Relaxed structures from a DFT study of Si on Co's site at the prismatic ⟨a⟩ edge dislocation in Co (P63/mmc)

They can include metastable forms and reference structures, such as a clean host or a free molecule. Learned potentials proposed many of the starting structures, and made any amorphous part.

The defect in the dipole's cell (Co647Si, net moment 1069.6 μB), relaxed in RPBE with the first 420 atoms held:
648
Lattice="34.2018 0 0 1.196 26.1624 0 0 0 8.156" pbc="T T T"
Co 20.522 1.218 0.001
Co 17.907 1.325 0.001
Co 15.282 1.448 0.001
Co 33.582 1.363 0.001
Co 2.027 1.491 0.001
Co 4.681 1.609 0.001
Co 12.645 1.569 0.001
Co 7.336 1.68 0.001
Co 10.004 1.654 0.001
Co 21.863 3.33 0.001
Co 24.433 3.286 0.001
Co 27.003 3.29 0.001
Co 29.584 3.343 0.001
Co 19.279 3.416 0.001
Co 32.184 3.433 0.001
Co 0.604 3.548 0.001
Co 16.681 3.523 0.001
Co 14.055 3.643 0.001
Co 3.256 3.677 0.001
Co 5.948 3.788 0.001
Co 8.689 3.794 0.001
Co 11.393 3.764 0.001
Co 20.625 5.539 0.001
Co 23.17 5.476 0.001
Co 25.712 5.454 0
Co 28.258 5.478 0
Co 30.814 5.542 0
Co 18.069 5.632 0.001
Co 33.387 5.639 0
Co 15.489 5.74 0.001
Co 1.791 5.756 0
Co 4.462 5.893 0
Co 12.86 5.859 0.001
Co 7.307 5.96 0.001
Co 10.089 5.976 0.001
Co 24.451 7.643 0
Co 26.961 7.641 0
Co 21.945 7.691 0.001
Co 29.471 7.686 0
Co 19.448 7.778 0.001
Co 31.973 7.774 0
Co 16.964 7.889 0.001
Co 34.456 7.896 0.001
Co 14.511 8.026 0.001
Co 2.693 8.055 0.001
Co 12.108 8.194 0.001
Co 5.075 8.252 0.001
Co 7.418 8.374 0.002
Co 9.756 8.363 0.001
Co 20.755 9.941 0.001
Co 18.301 10.056 0.001
Co 1.332 10.203 0.001
Co 15.864 10.191 0.001
Co 13.442 10.341 0.001
Co 3.75 10.373 0.001
Co 6.172 10.517 0.001
Co 11.025 10.488 0.001
Co 8.597 10.565 0.001
Co 19.579 12.227 0.001
Co 17.148 12.363 0.001
Co 2.466 12.515 0.001
Co 14.72 12.501 0.001
Co 4.905 12.645 0.001
Co 12.286 12.629 0.001
Co 7.365 12.718 0.001
Co 9.833 12.71 0.001
Co 18.404 14.535 0.001
Co 15.973 14.668 0.001
Co 3.648 14.791 0.001
Co 13.531 14.785 0.001
Co 6.114 14.875 0.001
Co 8.594 14.902 0.001
Co 11.071 14.87 0.001
Co 17.246 16.829 0.001
Co 14.794 16.94 0.001
Co 4.845 17.024 0.001
Co 12.322 17.026 0.001
Co 7.337 17.072 0.001
Co 9.833 17.072 0.001
Co 16.109 19.079 0.001
Co 6.054 19.223 0.001
Co 8.577 19.248 0.001
Co 11.097 19.229 0.001
Co 13.61 19.169 0.001
Co 17.513 21.182 0.001
Co 4.732 21.344 0.001
Co 14.95 21.284 0.001
Co 7.291 21.399 0.001
Co 9.845 21.406 0.001
Co 12.396 21.365 0.001
Co 18.925 23.246 0.001
Co 3.377 23.429 0.001
Co 16.319 23.366 0.001
Co 5.975 23.517 0.001
Co 11.141 23.542 0.001
Co 13.726 23.47 0.001
Co 8.561 23.56 0.001
Co 20.338 25.301 0.001
Co 17.711 25.425 0.001
Co 1.986 25.481 0.001
Co 15.089 25.548 0.001
Co 4.62 25.599 0.001
Co 12.473 25.646 0.001
Co 7.243 25.683 0.001
Co 9.857 25.705 0.001
Co 19.189 0.621 2.04
Co 16.566 0.744 2.04
Co 0.731 0.806 2.04
Co 3.376 0.924 2.04
Co 13.939 0.867 2.04
Co 6.025 1.021 2.04
Co 8.662 1.047 2.04
Co 11.309 0.97 2.04
Co 23.138 2.623 2.04
Co 25.718 2.604 2.04
Co 28.304 2.644 2.04
Co 20.552 2.698 2.04
Co 30.901 2.732 2.04
Co 17.96 2.802 2.04
Co 33.513 2.845 2.04
Co 15.352 2.922 2.04
Co 1.942 2.969 2.04
Co 12.724 3.042 2.04
Co 4.597 3.087 2.04
Co 10.064 3.137 2.04
Co 7.308 3.195 2.04
Co 21.884 4.802 2.04
Co 24.435 4.759 2.039
Co 26.988 4.764 2.04
Co 29.547 4.817 2.04
Co 19.329 4.884 2.04
Co 32.116 4.905 2.04
Co 0.498 5.011 2.04
Co 16.766 4.986 2.04
Co 3.113 5.12 2.04
Co 14.178 5.092 2.04
Co 5.794 5.2 2.04
Co 8.76 5.176 2.04
Co 11.54 5.184 2.04
Co 23.183 6.936 2.039
Co 25.704 6.915 2.039
Co 28.227 6.94 2.039
Co 20.671 6.998 2.04
Co 30.746 7.003 2.039
Co 18.172 7.089 2.04
Co 33.251 7.098 2.04
Co 1.523 7.213 2.04
Co 15.695 7.195 2.04
Co 3.937 7.349 2.04
Co 13.263 7.314 2.04
Co 10.896 7.438 2.04
Co 6.281 7.463 2.041
Co 8.582 7.479 2.041
Co 21.96 9.141 2.04
Co 24.448 9.093 2.039
Co 19.489 9.227 2.04
Co 31.914 9.225 2.04
Co 17.037 9.339 2.04
Co 34.367 9.346 2.04
Co 2.593 9.495 2.04
Co 14.605 9.47 2.04
Co 12.192 9.616 2.04
Co 5.001 9.655 2.04
Co 9.791 9.741 2.04
Co 7.399 9.761 2.041
Co 20.752 11.383 2.04
Co 18.31 11.501 2.04
Co 1.31 11.644 2.04
Co 15.879 11.634 2.04
Co 3.734 11.798 2.04
Co 13.454 11.774 2.04
Co 6.161 11.919 2.04
Co 11.028 11.897 2.04
Co 8.596 11.958 2.04
Co 17.136 13.806 2.04
Co 14.705 13.942 2.04
Co 4.911 14.076 2.04
Co 7.362 14.142 2.04
Co 9.819 14.136 2.04
Co 12.267 14.062 2.04
Co 15.982 16.112 2.04
Co 3.635 16.233 2.04
Co 13.528 16.227 2.04
Co 6.105 16.314 2.04
Co 8.584 16.34 2.04
Co 11.061 16.309 2.04
Co 17.318 18.279 2.04
Co 14.834 18.39 2.04
Co 4.811 18.475 2.04
Co 7.321 18.523 2.04
Co 9.83 18.522 2.04
Co 12.336 18.475 2.04
Co 16.21 20.536 2.04
Co 13.654 20.628 2.04
Co 6.022 20.685 2.04
Co 8.568 20.71 2.04
Co 11.11 20.689 2.04
Co 17.597 22.646 2.04
Co 4.695 22.818 2.04
Co 12.416 22.836 2.04
Co 14.999 22.752 2.04
Co 7.276 22.873 2.04
Co 9.846 22.879 2.04
Co 18.995 24.721 2.04
Co 16.37 24.843 2.04
Co 3.33 24.912 2.04
Co 5.953 25.005 2.04
Co 8.555 25.049 2.04
Co 11.148 25.03 2.04
Co 13.756 24.95 2.04
Co 20.522 1.218 4.079
Co 17.907 1.325 4.079
Co 15.282 1.448 4.079
Co 33.582 1.363 4.079
Co 2.027 1.491 4.079
Co 4.681 1.609 4.079
Co 12.645 1.569 4.079
Co 7.336 1.68 4.079
Co 10.004 1.654 4.079
Co 21.863 3.33 4.079
Co 24.433 3.286 4.079
Co 27.003 3.29 4.079
Co 29.584 3.343 4.079
Co 19.279 3.416 4.079
Co 32.184 3.433 4.079
Co 0.604 3.548 4.078
Co 16.681 3.523 4.079
Co 14.055 3.643 4.079
Co 3.256 3.677 4.079
Co 5.948 3.788 4.079
Co 8.689 3.794 4.079
Co 11.393 3.764 4.079
Co 20.625 5.539 4.079
Co 23.17 5.476 4.079
Co 25.712 5.454 4.078
Co 28.258 5.478 4.078
Co 30.814 5.542 4.078
Co 18.069 5.632 4.079
Co 33.387 5.639 4.078
Co 15.489 5.74 4.079
Co 1.791 5.756 4.078
Co 4.462 5.893 4.078
Co 12.86 5.859 4.079
Co 7.307 5.96 4.079
Co 10.089 5.976 4.079
Co 24.451 7.643 4.078
Co 26.961 7.641 4.078
Co 21.945 7.691 4.079
Co 29.471 7.686 4.078
Co 19.448 7.778 4.079
Co 31.973 7.774 4.078
Co 16.964 7.889 4.079
Co 34.456 7.897 4.079
Co 14.511 8.026 4.079
Co 2.693 8.055 4.079
Co 12.108 8.194 4.079
Co 5.075 8.252 4.079
Co 7.418 8.374 4.08
Co 9.756 8.363 4.079
Co 20.755 9.941 4.079
Co 18.301 10.056 4.079
Co 1.332 10.203 4.079
Co 15.864 10.191 4.079
Co 13.442 10.341 4.079
Co 3.75 10.373 4.079
Co 6.172 10.517 4.079
Co 11.025 10.488 4.079
Co 8.597 10.565 4.079
Co 19.579 12.227 4.079
Co 17.148 12.363 4.079
Co 2.466 12.515 4.079
Co 14.72 12.501 4.079
Co 4.905 12.645 4.079
Co 12.286 12.629 4.079
Co 7.365 12.718 4.079
Co 9.833 12.71 4.079
Co 18.404 14.535 4.079
Co 15.973 14.668 4.079
Co 3.648 14.791 4.079
Co 13.531 14.785 4.079
Co 6.114 14.875 4.079
Co 8.594 14.902 4.079
Co 11.071 14.87 4.079
Co 17.246 16.829 4.079
Co 14.794 16.94 4.079
Co 4.845 17.024 4.079
Co 12.322 17.026 4.079
Co 7.337 17.072 4.079
Co 9.833 17.072 4.079
Co 16.109 19.079 4.079
Co 6.054 19.223 4.079
Co 8.577 19.248 4.079
Co 11.097 19.229 4.079
Co 13.61 19.169 4.079
Co 17.513 21.182 4.079
Co 4.732 21.344 4.079
Co 14.95 21.284 4.079
Co 7.291 21.399 4.079
Co 9.845 21.406 4.079
Co 12.396 21.365 4.079
Co 18.925 23.246 4.079
Co 3.377 23.429 4.079
Co 16.319 23.366 4.079
Co 5.975 23.517 4.079
Co 11.141 23.542 4.079
Co 13.726 23.47 4.079
Co 8.561 23.56 4.079
Co 20.338 25.301 4.079
Co 17.711 25.425 4.079
Co 1.986 25.481 4.079
Co 15.089 25.548 4.079
Co 4.62 25.599 4.079
Co 12.473 25.646 4.079
Co 7.243 25.683 4.079
Co 9.857 25.705 4.079
Co 19.189 0.621 6.118
Co 16.566 0.744 6.118
Co 0.731 0.806 6.118
Co 3.376 0.924 6.118
Co 13.939 0.867 6.118
Co 6.025 1.021 6.118
Co 8.662 1.047 6.118
Co 11.309 0.97 6.118
Co 23.138 2.623 6.118
Co 25.718 2.604 6.118
Co 28.304 2.644 6.118
Co 20.552 2.698 6.118
Co 30.901 2.732 6.118
Co 17.96 2.802 6.118
Co 33.513 2.845 6.118
Co 15.352 2.922 6.118
Co 1.942 2.969 6.118
Co 12.724 3.042 6.118
Co 4.597 3.087 6.118
Co 10.064 3.137 6.118
Co 7.308 3.195 6.118
Co 21.884 4.802 6.118
Co 24.435 4.759 6.117
Co 26.988 4.764 6.118
Co 29.547 4.817 6.118
Co 19.329 4.884 6.118
Co 32.116 4.905 6.118
Co 0.498 5.011 6.118
Co 16.766 4.986 6.118
Co 3.113 5.12 6.118
Co 14.178 5.092 6.118
Co 5.794 5.2 6.118
Co 8.76 5.176 6.118
Co 11.54 5.184 6.118
Co 23.183 6.936 6.117
Co 25.704 6.915 6.117
Co 28.227 6.94 6.117
Co 20.671 6.998 6.118
Co 30.746 7.003 6.117
Co 18.172 7.089 6.118
Co 33.251 7.098 6.118
Co 1.523 7.213 6.118
Co 15.695 7.195 6.118
Co 3.937 7.349 6.118
Co 13.263 7.314 6.118
Co 10.896 7.438 6.118
Co 6.281 7.463 6.119
Co 8.582 7.479 6.119
Co 21.96 9.141 6.118
Co 24.448 9.093 6.117
Co 19.489 9.227 6.118
Co 31.914 9.225 6.118
Co 17.037 9.339 6.118
Co 34.367 9.346 6.118
Co 2.593 9.495 6.118
Co 14.605 9.47 6.118
Co 12.192 9.616 6.118
Co 5.001 9.655 6.118
Co 9.791 9.741 6.118
Co 7.399 9.761 6.119
Co 20.752 11.383 6.118
Co 18.31 11.501 6.118
Co 1.31 11.644 6.118
Co 15.879 11.634 6.118
Co 3.734 11.798 6.118
Co 13.454 11.774 6.118
Co 6.161 11.919 6.118
Co 11.028 11.897 6.118
Co 8.596 11.958 6.118
Co 17.136 13.806 6.118
Co 14.705 13.942 6.118
Co 4.911 14.076 6.118
Co 7.362 14.142 6.118
Co 9.819 14.136 6.118
Co 12.267 14.062 6.118
Co 15.982 16.112 6.118
Co 3.635 16.233 6.118
Co 13.528 16.227 6.118
Co 6.105 16.314 6.118
Co 8.584 16.34 6.118
Co 11.061 16.309 6.118
Co 17.318 18.279 6.118
Co 14.834 18.39 6.118
Co 4.811 18.475 6.118
Co 7.321 18.523 6.118
Co 9.83 18.522 6.118
Co 12.336 18.475 6.118
Co 16.21 20.536 6.118
Co 13.654 20.628 6.118
Co 6.022 20.685 6.118
Co 8.568 20.71 6.118
Co 11.11 20.689 6.118
Co 17.597 22.646 6.118
Co 4.695 22.818 6.118
Co 12.416 22.836 6.118
Co 14.999 22.752 6.118
Co 7.276 22.873 6.118
Co 9.846 22.879 6.118
Co 18.995 24.721 6.118
Co 16.37 24.843 6.118
Co 3.33 24.912 6.118
Co 5.953 25.005 6.118
Co 8.555 25.049 6.118
Co 11.148 25.03 6.118
Co 13.756 24.95 6.118
Co 23.132 1.135 0.001
Co 25.725 1.112 0.001
Co 28.324 1.152 0.001
Co 30.945 1.245 0.001
Co 25.698 9.824 0
Co 28.177 9.848 0
Co 23.221 9.858 0
Co 30.648 9.927 0
Co 33.101 10.052 0.001
Co 24.464 12.03 0
Co 26.92 12.019 0
Co 22.016 12.108 0.001
Co 29.374 12.084 0
Co 31.812 12.208 0
Co 34.24 12.362 0.001
Co 25.69 14.213 0
Co 28.122 14.23 0
Co 23.257 14.275 0
Co 20.831 14.398 0.001
Co 30.548 14.369 0
Co 32.971 14.522 0.001
Co 1.201 14.669 0.001
Co 24.499 16.439 0
Co 26.884 16.386 0
Co 29.285 16.476 0
Co 22.095 16.559 0.001
Co 19.681 16.701 0.001
Co 31.684 16.679 0.001
Co 34.113 16.819 0.001
Co 2.367 16.936 0.001
Si 28.011 18.59 0
Co 23.418 18.734 0
Co 25.747 18.711 -0.001
Co 30.293 18.826 0.001
Co 21.032 18.857 0.001
Co 18.59 18.973 0.001
Co 32.732 18.953 0.001
Co 1.024 19.063 0.001
Co 3.533 19.157 0.001
Co 28.479 20.871 0.003
Co 22.732 20.981 0.001
Co 25.418 20.995 0.002
Co 31.159 21.039 0.001
Co 20.099 21.075 0.001
Co 33.782 21.149 0.001
Co 2.164 21.256 0.001
Co 26.965 22.931 0.001
Co 29.66 23.044 0.001
Co 21.552 23.128 0.001
Co 24.2 23.052 0.002
Co 32.335 23.189 0.001
Co 34.968 23.316 0.001
Co 25.621 25.112 0.001
Co 28.249 25.128 0.001
Co 22.965 25.204 0.001
Co 30.894 25.225 0.001
Co 33.546 25.354 0.001
Co 21.806 0.52 2.042
Co 24.423 0.456 2.04
Co 27.035 0.476 2.039
Co 29.656 0.559 2.039
Co 32.291 0.68 2.04
Co 26.944 9.091 2.039
Co 29.438 9.137 2.039
Co 23.211 11.297 2.04
Co 25.688 11.262 2.039
Co 28.169 11.287 2.039
Co 30.636 11.369 2.039
Co 33.081 11.496 2.04
Co 26.916 13.442 2.04
Co 21.997 13.541 2.039
Co 24.449 13.456 2.038
Co 29.379 13.514 2.04
Co 31.816 13.648 2.039
Co 19.564 13.669 2.039
Co 34.243 13.804 2.04
Co 2.471 13.954 2.04
Co 25.685 15.598 2.041
Co 28.111 15.634 2.042
Co 23.259 15.683 2.039
Co 20.843 15.831 2.039
Co 30.531 15.791 2.043
Co 18.42 15.98 2.039
Co 32.947 15.962 2.04
Co 1.179 16.112 2.04
Co 24.535 17.808 2.032
Co 22.181 17.98 2.036
Co 19.775 18.145 2.039
Co 31.582 18.114 2.034
Co 34.021 18.268 2.038
Co 2.306 18.387 2.04
Co 26.976 20.203 2.014
Co 21.414 20.311 2.041
Co 18.788 20.429 2.04
Co 32.496 20.41 2.04
Co 35.095 20.523 2.04
Co 3.466 20.619 2.04
Co 22.883 22.403 2.041
Co 25.589 22.365 2.042
Co 28.332 22.365 2.031
Co 20.222 22.526 2.04
Co 31.027 22.491 2.042
Co 33.678 22.616 2.04
Co 2.095 22.728 2.04
Co 24.274 24.51 2.044
Co 26.943 24.477 2.036
Co 29.595 24.548 2.038
Co 21.632 24.599 2.04
Co 32.252 24.672 2.039
Co 34.898 24.799 2.04
Co 26.875 17.783 2.051
Co 29.198 17.915 2.058
Co 24.183 20.187 2.063
Co 29.843 20.284 2.057
Co 23.132 1.134 4.079
Co 25.724 1.114 4.079
Co 28.327 1.158 4.079
Co 30.947 1.248 4.079
Co 25.698 9.824 4.078
Co 28.178 9.848 4.078
Co 23.222 9.857 4.078
Co 30.647 9.929 4.078
Co 33.1 10.052 4.079
Co 24.464 12.029 4.078
Co 26.921 12.02 4.078
Co 22.016 12.106 4.079
Co 29.372 12.086 4.078
Co 31.811 12.21 4.079
Co 34.24 12.362 4.079
Co 25.686 14.206 4.078
Co 28.121 14.244 4.078
Co 23.254 14.27 4.078
Co 20.829 14.396 4.079
Co 30.549 14.367 4.078
Co 32.973 14.521 4.079
Co 1.202 14.668 4.079
Co 24.488 16.424 4.078
Co 26.88 16.405 4.077
Co 29.281 16.514 4.079
Co 22.088 16.552 4.079
Co 19.677 16.699 4.079
Co 31.69 16.674 4.079
Co 34.117 16.817 4.079
Co 2.368 16.936 4.079
Co 23.381 18.722 4.079
Co 25.688 18.679 4.076
Co 27.991 18.71 4.077
Co 30.342 18.816 4.079
Co 21.018 18.853 4.079
Co 18.586 18.973 4.079
Co 32.755 18.951 4.079
Co 1.029 19.063 4.079
Co 3.534 19.157 4.079
Co 22.733 20.979 4.079
Co 25.594 20.986 4.08
Co 28.476 20.967 4.079
Co 31.174 21.045 4.079
Co 20.098 21.076 4.079
Co 33.785 21.152 4.079
Co 2.164 21.257 4.079
Co 24.225 23.009 4.079
Co 26.988 22.983 4.079
Co 21.554 23.125 4.079
Co 29.68 23.074 4.08
Co 32.34 23.196 4.079
Co 34.969 23.317 4.079
Co 25.62 25.115 4.079
Co 28.257 25.147 4.079
Co 22.973 25.19 4.079
Co 30.9 25.236 4.079
Co 33.548 25.357 4.079
Co 21.806 0.52 6.117
Co 24.423 0.456 6.119
Co 27.035 0.476 6.119
Co 29.656 0.559 6.119
Co 32.291 0.68 6.118
Co 26.944 9.091 6.117
Co 29.438 9.137 6.117
Co 23.211 11.297 6.117
Co 25.688 11.262 6.117
Co 28.169 11.287 6.117
Co 30.636 11.369 6.118
Co 33.081 11.496 6.117
Co 26.916 13.442 6.116
Co 21.997 13.541 6.118
Co 24.449 13.456 6.118
Co 29.379 13.515 6.117
Co 31.816 13.649 6.119
Co 19.564 13.669 6.118
Co 34.243 13.804 6.118
Co 2.471 13.954 6.118
Co 25.685 15.598 6.114
Co 28.111 15.634 6.115
Co 23.259 15.683 6.118
Co 20.843 15.831 6.118
Co 30.531 15.792 6.114
Co 18.42 15.98 6.119
Co 32.947 15.963 6.118
Co 1.179 16.112 6.119
Co 24.535 17.809 6.123
Co 26.875 17.783 6.103
Co 29.198 17.915 6.099
Co 22.181 17.98 6.122
Co 19.775 18.145 6.119
Co 31.582 18.114 6.124
Co 34.021 18.268 6.12
Co 2.306 18.387 6.118
Co 24.183 20.188 6.095
Co 26.976 20.202 6.14
Co 21.414 20.312 6.117
Co 29.843 20.285 6.102
Co 18.788 20.429 6.118
Co 32.496 20.41 6.119
Co 35.095 20.523 6.119
Co 3.466 20.619 6.118
Co 22.883 22.403 6.118
Co 25.589 22.366 6.117
Co 28.332 22.365 6.128
Co 20.221 22.526 6.118
Co 31.027 22.491 6.117
Co 33.678 22.616 6.118
Co 2.095 22.728 6.118
Co 24.274 24.51 6.114
Co 26.943 24.477 6.122
Co 29.595 24.548 6.121
Co 21.632 24.599 6.118
Co 32.252 24.672 6.119
Co 34.898 24.799 6.119
